Relaxed structures from a DFT study of Al on Ru's site at the prismatic ⟨a⟩ edge dislocation in Ru (P63/mmc)

They can include metastable forms and reference structures, such as a clean host or a free molecule. Learned potentials proposed many of the starting structures, and made any amorphous part.

The defect in the dipole's cell (AlRu647), relaxed in PBEsol with the first 420 atoms held:
648
Lattice="36.5623 0 0 1.2785 27.9945 0 0 0 8.4954" pbc="T T T"
Ru 16.396 1.511 0.001
Ru 13.59 1.647 0.001
Ru 35.95 1.571 0.001
Ru 2.203 1.706 0.001
Ru 5.069 1.844 0.001
Ru 10.767 1.772 0.001
Ru 7.897 1.909 0.001
Ru 20.654 3.629 0.001
Ru 17.89 3.741 0.001
Ru 31.65 3.666 0.001
Ru 34.426 3.784 0.001
Ru 0.657 3.914 0.001
Ru 15.121 3.865 0.001
Ru 12.313 3.998 0.001
Ru 3.474 4.056 0.001
Ru 9.509 4.143 0.001
Ru 6.395 4.243 0.001
Ru 22.066 5.915 0.001
Ru 24.777 5.869 0.001
Ru 27.488 5.876 0.001
Ru 30.207 5.932 0.001
Ru 19.352 6 0.001
Ru 32.933 6.026 0.001
Ru 16.627 6.112 0.001
Ru 35.669 6.143 0.001
Ru 13.882 6.231 0.001
Ru 1.887 6.271 0.001
Ru 4.671 6.44 0
Ru 8.126 6.424 0.002
Ru 11.076 6.373 0.001
Ru 23.445 8.224 0.001
Ru 26.122 8.202 0.002
Ru 28.802 8.229 0.001
Ru 20.774 8.295 0.001
Ru 31.477 8.304 0.001
Ru 18.115 8.397 0.001
Ru 34.137 8.417 0.001
Ru 15.479 8.521 0.001
Ru 36.764 8.554 0.001
Ru 2.775 8.739 0.001
Ru 12.884 8.674 0.001
Ru 5.314 8.927 0
Ru 10.343 8.872 0.001
Ru 7.816 8.973 0
Ru 24.787 10.545 0.002
Ru 27.44 10.544 0.001
Ru 22.142 10.601 0.001
Ru 30.089 10.6 0.002
Ru 19.509 10.702 0.001
Ru 32.725 10.705 0.001
Ru 16.89 10.828 0.001
Ru 35.343 10.842 0.001
Ru 1.378 11.002 0.001
Ru 14.286 10.968 0.001
Ru 11.699 11.111 0
Ru 3.963 11.15 0
Ru 9.12 11.232 0
Ru 6.54 11.268 0
Ru 20.863 13.015 0.002
Ru 18.256 13.143 0.001
Ru 33.964 13.14 0.001
Ru 15.657 13.281 0.001
Ru 36.562 13.297 0.001
Ru 2.6 13.446 0.001
Ru 13.059 13.422 0.001
Ru 10.453 13.534 0
Ru 5.211 13.555 0
Ru 7.834 13.588 0
Ru 17.01 15.596 0.001
Ru 1.245 15.732 0.001
Ru 14.404 15.726 0.001
Ru 3.868 15.844 0.001
Ru 11.784 15.834 0.001
Ru 6.508 15.903 0
Ru 9.151 15.898 0
Ru 15.769 18.034 0.001
Ru 2.503 18.141 0.001
Ru 13.133 18.141 0.001
Ru 5.159 18.216 0.001
Ru 7.822 18.243 0
Ru 10.483 18.217 0.001
Ru 14.523 20.439 0.001
Ru 3.776 20.514 0.001
Ru 11.845 20.524 0.001
Ru 6.469 20.566 0.001
Ru 9.158 20.57 0.001
Ru 15.982 22.708 0.001
Ru 2.343 22.786 0.001
Ru 13.249 22.813 0.001
Ru 5.077 22.868 0.001
Ru 7.804 22.904 0.001
Ru 10.526 22.884 0.001
Ru 3.651 25.136 0.001
Ru 14.694 25.067 0.001
Ru 6.417 25.216 0.001
Ru 9.171 25.229 0.001
Ru 11.925 25.176 0.001
Ru 16.175 27.292 0.001
Ru 2.173 27.36 0.001
Ru 13.38 27.418 0.001
Ru 4.981 27.483 0.001
Ru 10.567 27.534 0.001
Ru 7.786 27.562 0.001
Ru 14.957 0.839 2.125
Ru 0.827 0.902 2.125
Ru 3.659 1.037 2.125
Ru 12.157 0.965 2.125
Ru 6.496 1.134 2.125
Ru 9.307 1.102 2.125
Ru 19.245 2.928 2.125
Ru 16.472 3.05 2.125
Ru 33.07 2.978 2.125
Ru 35.86 3.106 2.125
Ru 2.108 3.243 2.125
Ru 13.678 3.187 2.125
Ru 10.872 3.315 2.124
Ru 4.968 3.399 2.125
Ru 7.934 3.515 2.124
Ru 23.413 5.112 2.125
Ru 26.134 5.093 2.125
Ru 28.861 5.13 2.125
Ru 20.689 5.183 2.125
Ru 31.595 5.213 2.125
Ru 17.957 5.288 2.125
Ru 34.339 5.323 2.125
Ru 0.541 5.446 2.125
Ru 15.217 5.404 2.125
Ru 12.43 5.527 2.125
Ru 3.346 5.568 2.125
Ru 6.318 5.638 2.125
Ru 9.603 5.611 2.124
Ru 24.779 7.427 2.125
Ru 27.469 7.432 2.125
Ru 22.092 7.472 2.125
Ru 30.161 7.484 2.125
Ru 19.414 7.556 2.125
Ru 32.845 7.577 2.125
Ru 16.748 7.666 2.125
Ru 35.508 7.695 2.125
Ru 1.57 7.84 2.125
Ru 14.112 7.795 2.125
Ru 4.108 8.04 2.125
Ru 6.596 8.019 2.122
Ru 11.534 7.96 2.124
Ru 9.025 8.075 2.125
Ru 23.453 9.779 2.125
Ru 26.115 9.755 2.125
Ru 28.778 9.782 2.125
Ru 20.803 9.855 2.125
Ru 31.433 9.858 2.125
Ru 18.169 9.961 2.125
Ru 34.069 9.974 2.125
Ru 15.552 10.085 2.125
Ru 36.681 10.11 2.125
Ru 12.957 10.219 2.124
Ru 2.706 10.267 2.124
Ru 5.28 10.43 2.124
Ru 10.38 10.374 2.124
Ru 7.823 10.495 2.124
Ru 24.786 12.099 2.125
Ru 22.152 12.162 2.125
Ru 19.533 12.269 2.125
Ru 32.691 12.267 2.125
Ru 16.926 12.399 2.125
Ru 35.298 12.409 2.125
Ru 14.328 12.541 2.125
Ru 1.331 12.571 2.125
Ru 3.927 12.704 2.124
Ru 11.735 12.678 2.124
Ru 6.529 12.803 2.124
Ru 9.135 12.777 2.124
Ru 18.28 14.714 2.125
Ru 15.679 14.852 2.125
Ru 36.534 14.86 2.125
Ru 2.579 14.997 2.124
Ru 13.073 14.981 2.124
Ru 5.198 15.096 2.124
Ru 7.83 15.126 2.124
Ru 10.457 15.081 2.124
Ru 17.046 17.167 2.125
Ru 1.212 17.295 2.125
Ru 14.427 17.294 2.125
Ru 3.847 17.399 2.124
Ru 11.796 17.395 2.124
Ru 6.497 17.454 2.124
Ru 9.149 17.451 2.124
Ru 15.822 19.598 2.125
Ru 2.46 19.695 2.125
Ru 13.163 19.7 2.124
Ru 5.136 19.769 2.124
Ru 7.815 19.795 2.124
Ru 10.493 19.772 2.124
Ru 14.585 21.995 2.125
Ru 3.73 22.066 2.125
Ru 6.45 22.121 2.124
Ru 9.16 22.127 2.124
Ru 11.872 22.081 2.124
Ru 2.289 24.333 2.125
Ru 16.049 24.255 2.125
Ru 5.052 24.422 2.124
Ru 10.537 24.442 2.125
Ru 13.284 24.367 2.125
Ru 7.796 24.463 2.124
Ru 17.544 26.485 2.125
Ru 14.748 26.611 2.125
Ru 37.363 26.559 2.125
Ru 3.606 26.682 2.125
Ru 11.949 26.733 2.125
Ru 6.4 26.777 2.125
Ru 9.174 26.795 2.124
Ru 16.396 1.511 4.249
Ru 13.59 1.647 4.249
Ru 35.95 1.571 4.249
Ru 2.203 1.706 4.249
Ru 5.069 1.844 4.248
Ru 10.767 1.772 4.249
Ru 7.897 1.909 4.248
Ru 20.654 3.629 4.249
Ru 17.89 3.741 4.249
Ru 31.65 3.666 4.249
Ru 34.426 3.784 4.249
Ru 0.657 3.914 4.249
Ru 15.121 3.864 4.249
Ru 12.313 3.998 4.249
Ru 3.474 4.056 4.248
Ru 9.509 4.143 4.249
Ru 6.395 4.243 4.249
Ru 22.066 5.915 4.249
Ru 24.777 5.869 4.249
Ru 27.488 5.876 4.249
Ru 30.207 5.932 4.249
Ru 19.352 6 4.249
Ru 32.933 6.026 4.249
Ru 16.627 6.112 4.249
Ru 35.669 6.143 4.249
Ru 13.882 6.231 4.248
Ru 1.887 6.271 4.248
Ru 4.671 6.439 4.248
Ru 8.126 6.424 4.25
Ru 11.076 6.373 4.249
Ru 23.445 8.224 4.249
Ru 26.122 8.202 4.249
Ru 28.802 8.229 4.249
Ru 20.774 8.295 4.249
Ru 31.477 8.304 4.249
Ru 18.115 8.397 4.249
Ru 34.137 8.417 4.249
Ru 15.479 8.521 4.249
Ru 36.764 8.554 4.249
Ru 2.775 8.739 4.248
Ru 12.884 8.674 4.248
Ru 5.314 8.927 4.248
Ru 10.343 8.872 4.249
Ru 7.816 8.973 4.247
Ru 24.787 10.545 4.249
Ru 27.44 10.544 4.249
Ru 22.142 10.601 4.249
Ru 30.089 10.6 4.249
Ru 19.509 10.702 4.249
Ru 32.725 10.705 4.249
Ru 16.89 10.828 4.249
Ru 35.343 10.842 4.249
Ru 1.378 11.002 4.248
Ru 14.286 10.968 4.249
Ru 11.699 11.111 4.248
Ru 3.963 11.15 4.248
Ru 9.12 11.232 4.248
Ru 6.54 11.268 4.248
Ru 20.863 13.015 4.249
Ru 18.256 13.143 4.249
Ru 33.964 13.14 4.249
Ru 15.657 13.281 4.249
Ru 36.562 13.297 4.249
Ru 2.6 13.446 4.248
Ru 13.059 13.422 4.248
Ru 10.453 13.534 4.248
Ru 5.211 13.555 4.248
Ru 7.834 13.588 4.248
Ru 17.01 15.596 4.249
Ru 1.245 15.732 4.248
Ru 14.404 15.726 4.248
Ru 3.868 15.844 4.248
Ru 11.784 15.834 4.248
Ru 6.508 15.903 4.248
Ru 9.151 15.898 4.248
Ru 15.769 18.034 4.249
Ru 2.503 18.141 4.248
Ru 13.133 18.141 4.248
Ru 5.159 18.216 4.248
Ru 7.822 18.243 4.248
Ru 10.483 18.217 4.248
Ru 14.523 20.439 4.248
Ru 3.776 20.514 4.248
Ru 11.845 20.524 4.248
Ru 6.469 20.566 4.248
Ru 9.158 20.57 4.248
Ru 15.982 22.708 4.249
Ru 2.343 22.786 4.249
Ru 13.249 22.813 4.248
Ru 5.077 22.868 4.248
Ru 7.804 22.904 4.248
Ru 10.526 22.884 4.248
Ru 3.651 25.136 4.249
Ru 14.694 25.067 4.249
Ru 6.417 25.216 4.248
Ru 9.171 25.229 4.248
Ru 11.925 25.176 4.248
Ru 16.175 27.292 4.249
Ru 2.173 27.36 4.249
Ru 13.38 27.418 4.249
Ru 4.981 27.483 4.249
Ru 10.567 27.534 4.248
Ru 7.786 27.562 4.248
Ru 14.957 0.839 6.372
Ru 0.827 0.902 6.372
Ru 3.659 1.037 6.372
Ru 12.157 0.965 6.373
Ru 6.496 1.134 6.372
Ru 9.307 1.102 6.372
Ru 19.245 2.928 6.373
Ru 16.472 3.05 6.373
Ru 33.07 2.978 6.373
Ru 35.86 3.106 6.372
Ru 2.108 3.243 6.372
Ru 13.678 3.187 6.373
Ru 10.872 3.315 6.372
Ru 4.968 3.399 6.372
Ru 7.934 3.515 6.372
Ru 23.413 5.112 6.373
Ru 26.134 5.093 6.373
Ru 28.861 5.13 6.373
Ru 20.689 5.183 6.373
Ru 31.595 5.213 6.373
Ru 17.957 5.288 6.373
Ru 34.339 5.323 6.372
Ru 0.541 5.446 6.372
Ru 15.217 5.404 6.373
Ru 12.43 5.527 6.373
Ru 3.346 5.568 6.373
Ru 6.318 5.638 6.373
Ru 9.602 5.611 6.372
Ru 24.779 7.427 6.373
Ru 27.469 7.432 6.373
Ru 22.092 7.472 6.373
Ru 30.161 7.484 6.373
Ru 19.414 7.556 6.373
Ru 32.845 7.577 6.372
Ru 16.748 7.666 6.373
Ru 35.508 7.695 6.373
Ru 1.57 7.84 6.373
Ru 14.112 7.795 6.372
Ru 4.108 8.04 6.372
Ru 6.596 8.019 6.37
Ru 11.534 7.96 6.372
Ru 9.025 8.075 6.372
Ru 23.453 9.779 6.373
Ru 26.115 9.755 6.373
Ru 28.778 9.782 6.373
Ru 20.803 9.855 6.373
Ru 31.433 9.858 6.373
Ru 18.169 9.961 6.373
Ru 34.069 9.974 6.373
Ru 15.552 10.085 6.372
Ru 36.681 10.11 6.372
Ru 12.957 10.219 6.372
Ru 2.706 10.267 6.372
Ru 5.28 10.43 6.371
Ru 10.38 10.374 6.372
Ru 7.823 10.495 6.371
Ru 24.786 12.099 6.373
Ru 22.152 12.162 6.373
Ru 19.533 12.269 6.373
Ru 32.691 12.267 6.373
Ru 16.926 12.399 6.372
Ru 35.298 12.409 6.372
Ru 14.328 12.541 6.372
Ru 1.331 12.571 6.372
Ru 3.927 12.704 6.372
Ru 11.735 12.678 6.372
Ru 6.529 12.803 6.371
Ru 9.135 12.777 6.371
Ru 18.28 14.714 6.372
Ru 15.679 14.852 6.372
Ru 36.534 14.86 6.372
Ru 2.579 14.997 6.372
Ru 13.073 14.981 6.372
Ru 5.198 15.096 6.371
Ru 7.83 15.126 6.372
Ru 10.457 15.081 6.371
Ru 17.046 17.167 6.372
Ru 1.212 17.295 6.372
Ru 14.427 17.294 6.372
Ru 3.847 17.399 6.372
Ru 11.796 17.395 6.372
Ru 6.497 17.454 6.372
Ru 9.149 17.451 6.372
Ru 15.822 19.598 6.372
Ru 2.46 19.695 6.372
Ru 13.163 19.7 6.372
Ru 5.136 19.769 6.372
Ru 7.815 19.795 6.372
Ru 10.493 19.772 6.372
Ru 14.585 21.995 6.372
Ru 3.73 22.066 6.372
Ru 6.45 22.121 6.372
Ru 9.16 22.127 6.372
Ru 11.872 22.081 6.372
Ru 2.289 24.333 6.372
Ru 16.049 24.255 6.372
Ru 5.052 24.422 6.372
Ru 10.537 24.442 6.372
Ru 13.284 24.367 6.372
Ru 7.796 24.463 6.372
Ru 17.544 26.485 6.372
Ru 14.748 26.611 6.372
Ru 37.363 26.559 6.372
Ru 3.606 26.682 6.372
Ru 11.949 26.733 6.372
Ru 6.4 26.777 6.372
Ru 9.174 26.795 6.372
Ru 24.764 1.21 0.001
Ru 27.538 1.225 0.001
Ru 21.981 1.269 0.001
Ru 30.334 1.313 0.001
Ru 19.19 1.384 0.001
Ru 33.134 1.436 0.001
Ru 26.143 3.536 0.001
Ru 23.401 3.555 0.001
Ru 28.887 3.575 0.002
Ru 23.48 12.917 0.001
Ru 26.107 12.872 0.001
Ru 28.738 12.902 0.002
Ru 31.357 12.998 0.001
Ru 24.806 15.223 0.002
Ru 27.409 15.195 0.002
Ru 22.205 15.321 0.001
Ru 30.011 15.286 0.002
Ru 32.607 15.426 0.001
Ru 19.61 15.454 0.001
Ru 35.201 15.588 0.001
Ru 26.125 17.53 0.002
Ru 23.565 17.63 0.002
Ru 28.667 17.56 0.002
Ru 31.233 17.728 0.002
Ru 20.984 17.776 0.001
Ru 18.387 17.91 0.001
Ru 33.821 17.884 0.001
Ru 36.431 18.025 0.001
Ru 24.925 19.94 0.001
Ru 22.41 20.038 0.001
Ru 27.38 19.98 0.002
Ru 29.841 19.967 0.001
Ru 19.829 20.2 0.001
Ru 32.375 20.152 0.001
Ru 17.19 20.328 0.001
Ru 34.992 20.303 0.001
Ru 1.092 20.423 0.001
Ru 24.327 22.38 0.001
Al 27.497 22.442 0.001
Ru 30.612 22.41 0.002
Ru 21.513 22.472 0.001
Ru 18.723 22.59 0.001
Ru 33.376 22.551 0.001
Ru 36.157 22.675 0.001
Ru 25.899 24.559 0.002
Ru 29.007 24.607 0.001
Ru 23.076 24.682 0.002
Ru 31.809 24.749 0.001
Ru 20.25 24.809 0.001
Ru 17.468 24.944 0.001
Ru 34.642 24.888 0.001
Ru 37.427 25.02 0.001
Ru 24.628 26.912 0.001
Ru 27.437 26.851 0.002
Ru 21.779 27.029 0.001
Ru 30.263 26.957 0.001
Ru 33.107 27.088 0.001
Ru 18.98 27.158 0.001
Ru 35.92 27.227 0.001
Ru 26.151 0.438 2.123
Ru 23.362 0.477 2.125
Ru 28.957 0.518 2.124
Ru 20.557 0.579 2.124
Ru 31.762 0.633 2.124
Ru 17.762 0.704 2.125
Ru 34.576 0.769 2.125
Ru 22.012 2.823 2.125
Ru 24.77 2.772 2.126
Ru 27.521 2.784 2.126
Ru 30.289 2.86 2.125
Ru 27.429 12.095 2.126
Ru 30.068 12.154 2.125
Ru 26.103 14.409 2.125
Ru 28.727 14.441 2.126
Ru 23.486 14.465 2.125
Ru 31.339 14.548 2.125
Ru 20.879 14.574 2.125
Ru 33.938 14.699 2.125
Ru 27.401 16.73 2.123
Ru 24.823 16.768 2.124
Ru 29.981 16.837 2.126
Ru 22.243 16.888 2.125
Ru 19.653 17.027 2.125
Ru 32.562 16.994 2.125
Ru 35.159 17.154 2.125
Ru 26.128 19.028 2.128
Ru 23.601 19.127 2.123
Ru 28.64 19.053 2.132
Ru 31.175 19.243 2.125
Ru 21.057 19.321 2.125
Ru 33.74 19.44 2.126
Ru 18.46 19.473 2.125
Ru 36.364 19.583 2.125
Ru 22.853 21.621 2.129
Ru 29.139 21.556 2.122
Ru 32.047 21.712 2.133
Ru 20.06 21.765 2.125
Ru 17.311 21.882 2.125
Ru 34.819 21.856 2.124
Ru 1.003 21.972 2.125
Ru 24.431 23.848 2.125
Ru 30.441 23.915 2.124
Ru 21.624 24.001 2.126
Ru 18.817 24.129 2.125
Ru 33.272 24.083 2.128
Ru 36.071 24.212 2.125
Ru 26.012 26.111 2.129
Ru 23.176 26.226 2.128
Ru 28.88 26.154 2.126
Ru 20.344 26.348 2.125
Ru 31.717 26.283 2.127
Ru 34.55 26.423 2.125
Ru 25.854 21.565 2.154
Ru 27.511 23.819 2.16
Ru 24.767 1.207 4.249
Ru 27.536 1.222 4.249
Ru 21.981 1.271 4.249
Ru 30.335 1.315 4.249
Ru 19.19 1.385 4.249
Ru 33.134 1.436 4.249
Ru 26.142 3.538 4.249
Ru 23.4 3.556 4.249
Ru 28.889 3.576 4.249
Ru 23.479 12.917 4.249
Ru 26.106 12.87 4.249
Ru 28.738 12.9 4.249
Ru 31.358 12.998 4.249
Ru 24.804 15.222 4.249
Ru 27.408 15.196 4.249
Ru 22.204 15.32 4.249
Ru 30.012 15.286 4.249
Ru 32.608 15.426 4.249
Ru 19.61 15.454 4.249
Ru 35.201 15.588 4.249
Ru 26.121 17.508 4.249
Ru 23.563 17.626 4.249
Ru 28.663 17.55 4.249
Ru 31.234 17.723 4.249
Ru 20.983 17.777 4.249
Ru 18.387 17.91 4.249
Ru 33.82 17.887 4.249
Ru 36.431 18.025 4.249
Ru 24.921 19.928 4.248
Ru 22.408 20.035 4.249
Ru 29.835 19.958 4.249
Ru 32.373 20.149 4.249
Ru 19.828 20.2 4.249
Ru 17.191 20.328 4.249
Ru 34.992 20.303 4.249
Ru 1.092 20.423 4.249
Ru 24.358 22.391 4.249
Ru 27.536 22.404 4.249
Ru 30.544 22.42 4.249
Ru 21.507 22.471 4.249
Ru 18.723 22.59 4.249
Ru 33.385 22.551 4.249
Ru 36.155 22.675 4.249
Ru 25.951 24.529 4.249
Ru 28.978 24.603 4.249
Ru 23.081 24.679 4.249
Ru 31.8 24.74 4.249
Ru 20.254 24.81 4.249
Ru 17.468 24.944 4.248
Ru 34.641 24.89 4.249
Ru 37.427 25.02 4.249
Ru 24.616 26.916 4.249
Ru 27.439 26.869 4.249
Ru 21.78 27.03 4.249
Ru 30.276 26.966 4.249
Ru 33.104 27.087 4.249
Ru 18.98 27.158 4.249
Ru 35.92 27.227 4.249
Ru 27.364 19.983 4.251
Ru 25.853 21.564 6.342
Ru 27.508 23.819 6.337
Ru 26.151 0.438 6.376
Ru 23.362 0.477 6.373
Ru 28.956 0.518 6.374
Ru 20.557 0.579 6.373
Ru 31.762 0.633 6.373
Ru 17.762 0.704 6.372
Ru 34.576 0.769 6.372
Ru 22.012 2.823 6.373
Ru 24.77 2.772 6.372
Ru 27.522 2.785 6.372
Ru 30.289 2.861 6.373
Ru 27.429 12.095 6.373
Ru 30.068 12.153 6.373
Ru 26.103 14.409 6.374
Ru 28.727 14.441 6.373
Ru 23.486 14.465 6.373
Ru 31.339 14.548 6.373
Ru 20.879 14.574 6.373
Ru 33.938 14.699 6.373
Ru 27.401 16.73 6.375
Ru 24.823 16.768 6.374
Ru 29.98 16.837 6.373
Ru 22.243 16.888 6.373
Ru 19.653 17.027 6.373
Ru 32.562 16.994 6.373
Ru 35.159 17.154 6.373
Ru 26.128 19.028 6.37
Ru 23.601 19.127 6.374
Ru 28.64 19.053 6.367
Ru 31.175 19.243 6.374
Ru 21.057 19.321 6.373
Ru 33.741 19.44 6.372
Ru 18.46 19.473 6.373
Ru 36.364 19.583 6.373
Ru 22.853 21.621 6.368
Ru 29.139 21.557 6.377
Ru 32.046 21.712 6.365
Ru 20.06 21.765 6.373
Ru 17.311 21.882 6.373
Ru 34.819 21.856 6.373
Ru 1.003 21.972 6.372
Ru 24.431 23.848 6.372
Ru 30.442 23.915 6.374
Ru 21.623 24.001 6.371
Ru 18.818 24.129 6.372
Ru 33.272 24.084 6.37
Ru 36.071 24.212 6.373
Ru 26.012 26.111 6.369
Ru 23.175 26.226 6.37
Ru 28.88 26.153 6.372
Ru 20.344 26.348 6.372
Ru 31.717 26.283 6.37
Ru 34.55 26.423 6.372
